Relaxed structures: Ge0.875Sn0.125/Si0.875Ge0.03125Sn0.09375 on Ge0.96875Sn0.03125(001)

Each layer is strained to the substrate's lattice, and an alloy is one quasirandom cell.

Bulk Si0.875Ge0.03125Sn0.09375, strained in its (001) plane (1 Ge, 28 Si and 3 Sn atoms), relaxed in r2SCAN+rVV10:
32
Lattice="8.0299 0 0 0 8.0299 0 0 0 10.8594" pbc="T T T"
Si 0.038 0.011 0.737
Ge 3.974 0.01 0.732
Si 0.02 3.997 0.711
Si 3.992 3.995 0.701
Si 1.988 3.994 2.035
Si 6.042 4.016 2.008
Si 1.981 0.016 2.082
Si 6.045 8.027 2.059
Si 1.989 2.009 3.342
Si 1.988 6.02 3.345
Si 6.043 2.032 3.366
Si 6.041 5.997 3.371
Si 3.979 2.104 4.601
Si 3.994 5.931 4.628
Si 0.044 2.005 4.702
Si 0.022 6.036 4.728
Si 0.131 4.005 5.987
Si 3.872 4.001 5.977
Si 0.031 0.028 6.089
Sn 4.001 0.02 6.091
Sn 6.018 3.906 7.353
Si 6.151 0.126 7.471
Si 1.994 4.01 7.453
Si 1.895 0 7.566
Si 1.984 2.021 8.845
Si 6.05 1.928 8.944
Si 1.978 6.002 8.852
Sn 6.043 6.106 8.937
Si 0.023 2.008 10.24
Si 3.997 2.008 10.188
Si 0.133 6.014 10.33
Si 3.879 6.007 10.275

A superlattice of the two layers (45 Ge, 43 Si and 8 Sn atoms), relaxed in r2SCAN:
96
Lattice="8.0299 0 0 0 8.0299 0 0 0 33.7917" pbc="T T T"
Ge 4.043 4.015 0.687
Ge 8.003 4.041 0.664
Ge 4.031 8.018 0.703
Ge 8.018 7.992 0.664
Ge 1.995 4.038 2.053
Ge 6.038 4.029 2.144
Ge 1.993 7.998 2.099
Ge 6.043 8.002 2.138
Ge 1.924 2.028 3.427
Ge 6.112 1.999 3.529
Ge 2.019 5.99 3.548
Ge 6.017 6.016 3.609
Ge 0.053 2.024 4.982
Sn 3.969 2.018 4.994
Ge 0.028 5.999 4.988
Ge 3.992 5.992 5.045
Ge 0.106 8.019 6.371
Ge 0.028 4.021 6.459
Ge 3.892 7.95 6.492
Ge 3.998 4.072 6.579
Sn 6.05 0.05 7.894
Ge 6.063 3.985 7.91
Ge 1.976 4.045 7.99
Ge 1.962 7.991 7.978
Ge 1.925 2.003 9.367
Ge 6.117 2.103 9.441
Ge 1.984 6.02 9.49
Sn 6.022 5.95 9.58
Ge 0.028 2.029 10.929
Sn 3.999 2.027 10.938
Ge 0.105 6.013 11.033
Ge 3.892 6.004 11.055
Ge 0.023 0.009 12.395
Ge 0.05 4.016 12.42
Ge 3.963 4.074 12.541
Ge 3.99 7.971 12.498
Ge 6.061 4.047 13.844
Ge 6.052 7.999 13.849
Ge 1.963 4.02 13.949
Ge 1.975 8.027 13.904
Ge 6.11 2.011 15.223
Ge 1.916 1.997 15.312
Ge 6.049 6.02 15.327
Ge 1.978 6.034 15.371
Sn 4.039 2.037 16.779
Ge 8.001 2 16.783
Ge 4.031 6 16.765
Ge 8.011 6.037 16.805
Si 8.016 4.023 18.147
Si 8.003 0 18.19
Si 4.026 4.119 18.266
Ge 4.04 7.939 18.258
Si 1.963 4.049 19.498
Si 6.066 4.043 19.539
Si 1.967 8.011 19.513
Si 6.062 8.015 19.606
Si 1.985 2.011 20.774
Si 6.045 2.04 20.88
Si 1.958 6.034 20.858
Si 6.069 6.002 20.925
Si 3.961 2.106 22.088
Si 3.985 5.935 22.135
Si 0.059 2.006 22.196
Si 0.029 6.043 22.281
Si 0.141 3.997 23.51
Si 3.863 3.999 23.484
Si 0.038 0.04 23.621
Sn 3.995 0.027 23.607
Sn 6.016 3.903 24.873
Si 6.152 0.131 25.003
Si 1.997 4.007 24.981
Si 1.896 0.004 25.104
Si 1.986 2.025 26.382
Si 1.977 5.997 26.389
Si 6.053 1.931 26.485
Sn 6.049 6.103 26.479
Si 3.993 2.006 27.724
Si 0.032 2.013 27.793
Si 3.873 6.006 27.819
Si 0.143 6.004 27.891
Si 0.055 0.013 29.15
Ge 3.959 0.016 29.137
Si 3.989 3.985 29.099
Si 0.031 3.988 29.162
Si 6.012 4.005 30.426
Si 6.044 8.027 30.43
Si 1.985 0.025 30.539
Si 2.024 3.976 30.488
Si 6.016 6.019 31.745
Si 6.024 1.999 31.768
Si 2.018 6.007 31.791
Si 2.011 2.011 31.855
Si 4.039 1.998 33.127
Si 8.011 2.008 33.127
Si 4.032 6.02 33.103
Si 8.016 6.011 33.062
